Relaxed structures: P63/mmc Sc2O2S(0001) on Fm-3m NaBr(100)

5 cells of Sc2O2S(0001) on 3 of NaBr(100), with [1-100] along [001]; the film is strained by +0.2% and −3.6% in the plane and +1.4% along its normal. The learned potential PET-MAD placed the film on the substrate, for up to three pairs of terminations. DFT then relaxed up to 6 Å on each side of the interface, with the rest of the substrate held and the rest of the film rigid, and the same atoms of each slab alone.

The interface (21 Br, 21 Na, 30 O, 15 S and 30 Sc atoms), relaxed in r2SCAN+rVV10:
117
Lattice="4.165 4.165 0 -8.3299 4.165 0 0 0 51.2" pbc="T T F"
Br -2.081 2.077 6.624
Br -6.246 6.242 6.624
Br -2.081 6.242 6.624
Na -4.162 4.162 6.754
Na 0.003 4.162 6.754
Na -4.162 8.327 6.754
Na -2.074 2.085 9.615
Na -6.239 6.25 9.615
Na -2.074 6.25 9.615
Br -4.165 4.162 9.652
Br 0 4.162 9.652
Br -4.165 8.327 9.652
Na 0 0 12.585
Br -2.083 2.083 12.585
Br 2.083 2.083 12.585
Na -4.165 4.165 12.585
Na 0 4.165 12.585
Br -2.082 6.247 12.585
Br 0 0 15.53
Na -2.083 2.083 15.53
Na 2.083 2.083 15.53
Br -4.165 4.165 15.53
Br 0 4.165 15.53
Na -2.082 6.247 15.53
Na 0 0 18.475
Br -2.083 2.083 18.475
Br 2.083 2.083 18.475
Na -4.165 4.165 18.475
Na 0 4.165 18.475
Br -2.082 6.247 18.475
Na -2.089 2.076 21.379
Br -8.321 4.166 21.43
Br -4.16 4.173 21.432
Br -0.007 4.158 21.386
Na -6.232 6.243 21.426
Na -2.084 6.262 21.428
Br -2.108 2.061 24.238
Na 0.006 4.173 24.264
Na -8.257 4.205 24.416
Na -4.115 4.238 24.43
Br -6.185 6.229 24.39
Br -2.089 6.309 24.41
O -7.413 4.243 27.042
O -4.016 5.004 27.033
O 1.788 3.465 27.195
O -0.62 5.867 27.184
O -1.482 2.598 27.258
Sc -5.968 5.65 27.594
Sc -2.602 6.45 27.578
Sc -0.966 0.656 27.801
Sc -3.429 3.118 27.787
Sc -0.108 3.975 27.868
S 0.465 2.006 29.549
S -5.421 3.694 29.467
S -2.08 4.549 29.543
S -4.552 6.992 29.472
S 1.281 5.368 29.592
Sc -0.937 0.639 31.343
Sc -3.444 3.146 31.341
Sc -5.939 5.635 31.315
Sc -2.613 6.474 31.313
Sc -0.108 3.976 31.354
O -1.513 2.571 31.877
O 1.824 3.395 31.871
O -7.345 4.227 31.864
O -4.021 5.068 31.863
O -0.689 5.908 31.87
O -0.922 0.663 33.514
O -3.421 3.162 33.514
O -0.089 3.995 33.514
O -5.92 5.661 33.514
O -2.588 6.494 33.514
Sc -1.495 2.589 34.056
Sc 1.837 3.422 34.056
Sc -7.326 4.255 34.056
Sc -3.994 5.088 34.056
Sc -0.662 5.921 34.056
S 0.456 2.041 35.863
S -5.375 3.707 35.863
S -2.043 4.54 35.863
S 1.289 5.373 35.863
S -4.542 7.039 35.863
Sc -1.497 2.588 37.671
Sc 1.835 3.421 37.671
Sc -7.328 4.254 37.671
Sc -3.996 5.087 37.671
Sc -0.664 5.92 37.671
O -0.923 0.662 38.212
O -3.422 3.161 38.212
O -0.09 3.994 38.212
O -5.921 5.66 38.212
O -2.589 6.493 38.212
O -1.52 2.566 39.859
O 1.812 3.399 39.859
O -7.351 4.232 39.859
O -4.019 5.065 39.859
O -0.687 5.898 39.859
Sc -0.946 0.64 40.392
Sc -3.445 3.139 40.392
Sc -0.113 3.972 40.392
Sc -5.944 5.638 40.392
Sc -2.612 6.471 40.392
S 0.435 2.023 42.197
S -5.396 3.688 42.197
S -2.064 4.521 42.197
S 1.268 5.355 42.197
S -4.562 7.021 42.197
Sc -0.949 0.642 43.993
Sc -3.448 3.141 43.993
Sc -0.116 3.974 43.993
Sc -5.947 5.64 43.993
Sc -2.615 6.473 43.993
O -1.516 2.575 44.593
O 1.816 3.408 44.593
O -7.347 4.241 44.593
O -4.015 5.074 44.593
O -0.683 5.907 44.593

The strained slab of P63/mmc Sc2O2S(0001) alone (30 O, 15 S and 30 Sc atoms), relaxed in r2SCAN+rVV10:
75
Lattice="4.165 4.165 0 -8.3299 4.165 0 0 0 30.72" pbc="T T F"
O -1.511 2.574 6.634
O 1.822 3.407 6.634
O -7.341 4.241 6.634
O -4.009 5.073 6.634
O -0.678 5.906 6.634
Sc -0.945 0.641 7.226
Sc -3.444 3.14 7.226
Sc -0.112 3.973 7.226
Sc -5.943 5.639 7.226
Sc -2.611 6.472 7.226
S 0.442 2.027 9.023
S -5.389 3.693 9.023
S -2.057 4.526 9.023
S 1.275 5.359 9.023
S -4.556 7.024 9.023
Sc -0.941 0.644 10.829
Sc -3.44 3.143 10.83
Sc -0.107 3.976 10.83
Sc -5.938 5.642 10.829
Sc -2.607 6.476 10.829
O -1.514 2.57 11.367
O 1.818 3.403 11.367
O -7.345 4.236 11.367
O -4.013 5.069 11.367
O -0.681 5.902 11.367
O -0.92 0.665 13.009
O -3.419 3.164 13.009
O -0.087 3.997 13.009
O -5.918 5.663 13.009
O -2.586 6.496 13.009
Sc -1.493 2.59 13.551
Sc 1.839 3.423 13.551
Sc -7.324 4.256 13.551
Sc -3.992 5.089 13.551
Sc -0.66 5.922 13.551
S 0.458 2.042 15.358
S -5.373 3.708 15.358
S -2.041 4.541 15.358
S 1.291 5.374 15.358
S -4.54 7.04 15.358
Sc -1.495 2.589 17.166
Sc 1.837 3.422 17.166
Sc -7.326 4.255 17.166
Sc -3.994 5.088 17.166
Sc -0.662 5.921 17.166
O -0.921 0.664 17.707
O -3.42 3.163 17.707
O -0.088 3.996 17.707
O -5.919 5.662 17.707
O -2.587 6.495 17.707
O -1.518 2.568 19.354
O 1.814 3.401 19.354
O -7.349 4.234 19.354
O -4.017 5.067 19.354
O -0.685 5.9 19.354
Sc -0.944 0.641 19.887
Sc -3.443 3.14 19.887
Sc -0.111 3.973 19.887
Sc -5.942 5.639 19.887
Sc -2.61 6.472 19.887
S 0.437 2.024 21.691
S -5.393 3.69 21.691
S -2.062 4.523 21.691
S 1.27 5.356 21.691
S -4.56 7.022 21.691
Sc -0.947 0.644 23.488
Sc -3.446 3.143 23.488
Sc -0.114 3.976 23.488
Sc -5.945 5.642 23.488
Sc -2.613 6.475 23.488
O -1.514 2.577 24.088
O 1.818 3.41 24.088
O -7.345 4.243 24.088
O -4.013 5.076 24.088
O -0.681 5.909 24.088
